Relaxed structures from a DFT study of these cases:
- a top Hf atom (originally bonded to 4 O and 3 Cl) carrying 1 acac (the surface has 1 Cl fewer) on chlorinated monoclinic HfO2(-111), with 9.2 Cl per nm²
- a top Hf atom (originally bonded to 4 O and 3 Cl) carrying 2 acac (the surface has 2 Cl fewer) on chlorinated monoclinic HfO2(-111), with 9.2 Cl per nm²
- the reaction Hf(acac)* + Cl* + Hacac(g) → Hf(acac)2* + HCl(g) at a top Hf atom (originally bonded to 4 O and 3 Cl) on chlorinated monoclinic HfO2(-111), with 9.2 Cl per nm²
- the reaction Hf(acac)2* + 2 Cl* → Hf vacancy + HfCl2(acac)2(g) at a top Hf atom (originally bonded to 4 O and 3 Cl) on chlorinated monoclinic HfO2(-111), with 9.2 Cl per nm²
- the reaction Hf* + 4 Cl* → Hf vacancy + HfCl4(g) at a top Hf atom (originally bonded to 4 O and 3 Cl) on chlorinated monoclinic HfO2(-111), with 9.2 Cl per nm²
- the reaction Hf* + 4 Cl* + 2 Hacac(g) → Hf vacancy + HfCl2(acac)2(g) + 2 HCl(g) at a top Hf atom (originally bonded to 4 O and 3 Cl) on chlorinated monoclinic HfO2(-111), with 9.2 Cl per nm²

They can include metastable forms and reference structures, such as a clean host or a free molecule. Learned potentials proposed many of the starting structures, and made any amorphous part.

A slab (C10Cl22H14Hf36O64), relaxed in r2SCAN+rVV10 with the first 42 atoms held:
146
Lattice="11.8704 0 0 -4.9449 11.0328 0 0 0 30" pbc="T T F"
Cl 4.511 2.11 6
Cl -1.092 5.788 6.001
Cl 5.171 9.465 6
Cl -0.351 2.509 6.469
Cl 5.913 6.187 6.468
Cl 0.31 9.863 6.469
Cl 7.944 3.608 6.684
Cl 2.34 7.286 6.684
Cl -3.265 10.963 6.684
Cl 7.888 0.628 6.99
Cl 2.283 4.305 6.99
Cl -3.322 7.982 6.99
O 10.39 0.469 8.192
Hf 9.594 2.335 8.177
O 4.785 4.146 8.191
Hf 3.989 6.012 8.177
O -0.821 7.824 8.192
Hf -1.616 9.69 8.177
Hf 3.752 2.41 8.281
Hf -1.853 6.087 8.281
Hf 4.413 9.765 8.281
O 4.139 0.48 8.472
O -1.466 4.158 8.473
O 4.799 7.835 8.473
Hf 6.124 0.074 8.667
Hf 0.519 3.752 8.666
Hf 6.784 7.429 8.666
O 1.78 2.051 8.759
O 8.045 5.729 8.76
O 2.44 9.406 8.759
Hf 0.452 0.42 8.874
Hf 6.717 4.098 8.874
Hf 1.112 7.775 8.874
O 5.896 2.092 9.122
O 0.29 5.77 9.121
O 6.556 9.447 9.121
O -0.585 2.196 9.509
O 5.681 5.873 9.509
O 0.076 9.551 9.509
O 8.383 2.891 9.671
O 2.777 6.569 9.671
O -2.828 10.246 9.671
O 3.756 2.92 10.396
O -1.864 6.599 10.378
O 4.442 10.264 10.409
O 6.632 0.197 10.742
O 1.013 3.853 10.745
O 7.267 7.541 10.75
O 0.248 0.302 11.005
O 6.49 3.954 10.965
O 0.873 7.645 10.996
Hf 5.445 2.02 11.258
Hf -0.174 5.699 11.277
Hf 6.104 9.372 11.296
O 4.2 0.409 11.467
O -1.417 4.074 11.468
Hf 5.95 5.963 11.542
O 4.865 7.75 11.5
Hf -0.259 2.314 11.639
Hf 0.394 9.659 11.633
Hf 8.536 3.437 11.667
Hf 2.89 7.173 11.743
Hf -2.675 10.847 11.681
O 9.684 1.665 11.83
O 4.04 5.375 11.77
O -1.553 9.053 11.823
Hf 8.405 0.054 11.981
Hf 2.822 3.775 12.006
Hf -2.78 7.44 11.966
O 7.939 5.494 12.303
O 2.425 9.201 12.274
O 1.781 1.864 12.362
O 7.258 1.924 12.512
O 1.584 5.588 12.469
O -3.972 9.282 12.52
O 4.542 2.856 12.85
O -1.181 6.488 12.874
O 5.157 10.124 12.949
O 0.492 10.132 13.628
O -0.15 2.782 13.669
O 8.925 3.582 13.764
O 3.05 7.306 13.806
O -2.364 10.976 13.77
Cl 5.591 6.305 14.087
O 8.588 7.31 14.104
O 3.07 10.988 14.095
O 2.713 3.954 14.204
Hf 7.863 5.293 14.351
Hf 1.451 1.651 14.463
Hf 2.165 9.034 14.466
O 0.2 0.074 14.613
Hf 7.657 1.968 14.639
O 6.572 3.759 14.628
Hf 1.833 5.791 14.628
Hf -3.472 9.36 14.6
O 0.735 7.565 14.652
Hf 4.608 3.149 14.911
O -1.539 8.941 14.919
O 9.719 1.543 14.997
O -0.001 5.109 15
Hf -1.178 6.939 14.999
Hf 5.104 10.645 14.955
O 5.747 1.39 15.095
Hf -0.697 10.897 15.101
Hf -1.356 3.542 15.172
O 3.286 1.692 15.342
O 9.445 5.3 15.51
Cl 6.544 8.516 15.905
O 3.692 9.337 15.91
Cl 0.483 2.623 16.65
Cl 0.848 9.785 16.666
Cl 2.644 6.337 16.814
Cl -2.71 10.548 16.846
Cl 8.401 2.988 16.911
Cl 4.723 3.881 17.195
Cl -1.155 7.133 17.438
Cl 10.477 0.005 17.525
H 7.837 6.775 17.932
H 6.48 5.626 18.012
Hf 3.802 9.249 17.992
O 5.117 7.713 18.279
C 7.045 6.368 18.574
O 2.729 10.95 18.564
H 5.864 1.892 18.664
C 6.16 7.485 19.002
O 2.308 8.366 19.053
C 6.743 0.123 19.412
H 7.546 5.902 19.422
C 6.327 1.539 19.591
H 7.21 2.162 19.74
H 0.129 7.107 19.791
C 1.406 8.775 19.878
O 4.591 9.677 19.947
C 6.465 8.257 20.117
C 1.151 10.122 20.105
H 5.622 1.667 20.409
C 0.635 7.7 20.557
C 5.646 9.304 20.552
H 7.351 8.014 20.684
H 0.363 10.384 20.795
H 1.329 7.033 21.074
H -0.095 8.097 21.258
H 11.177 0.06 21.508
C 5.985 10.067 21.793
H 6.822 9.634 22.336
H 5.106 10.119 22.438

A molecule (C10Cl2H14HfO4), relaxed in r2SCAN+rVV10:
31
C10Cl2H14HfO4
Hf -0.005 0.603 -1.749
Cl 1.758 1.572 -3.012
Cl -1.762 0.621 -3.349
O -1.364 -0.144 -0.27
C -1.94 0.381 0.733
C -2.788 -0.538 1.555
C -1.829 1.736 1.075
C -1.122 2.66 0.312
C -1.087 4.105 0.682
O -0.477 2.348 -0.751
H -3.582 -0.942 0.923
H -3.228 -0.043 2.417
H -2.184 -1.385 1.883
H -2.354 2.09 1.95
H -1.499 4.691 -0.141
H -0.047 4.416 0.799
H -1.639 4.314 1.595
O 0.469 -1.386 -2.04
C 1.124 -2.284 -1.402
C 1.096 -3.648 -2.006
C 1.834 -2.027 -0.233
C 1.935 -0.751 0.34
C 2.782 -0.534 1.553
O 1.348 0.278 -0.12
H 1.659 -4.373 -1.423
H 1.503 -3.595 -3.018
H 0.059 -3.974 -2.102
H 2.368 -2.843 0.232
H 3.563 0.19 1.311
H 3.237 -1.452 1.917
H 2.172 -0.087 2.341

A molecule (C10Cl2H14HfO4), relaxed in r2SCAN+rVV10:
31
C10Cl2H14HfO4
Hf -0.246 0.009 0.251
Cl 0.215 1.632 1.966
Cl -1.062 -1.709 -1.234
O 1.729 -0.644 0.132
C 2.389 -1.541 0.765
C 3.814 -1.698 0.347
C 1.856 -2.338 1.78
C 0.538 -2.249 2.238
C 0.047 -3.132 3.337
O -0.313 -1.427 1.762
H 3.845 -1.938 -0.718
H 4.334 -2.467 0.912
H 4.325 -0.741 0.469
H 2.505 -3.065 2.245
H -0.812 -3.701 2.977
H -0.308 -2.507 4.159
H 0.813 -3.812 3.699
O 0.282 1.268 -1.321
C -0.398 2.057 -2.067
C 0.367 2.71 -3.171
C -1.758 2.32 -1.895
C -2.543 1.766 -0.879
C -3.988 2.118 -0.75
O -2.09 0.945 -0.015
H -0.243 3.391 -3.758
H 0.78 1.935 -3.819
H 1.215 3.248 -2.744
H -2.231 3.006 -2.582
H -4.582 1.205 -0.836
H -4.312 2.836 -1.499
H -4.167 2.519 0.249
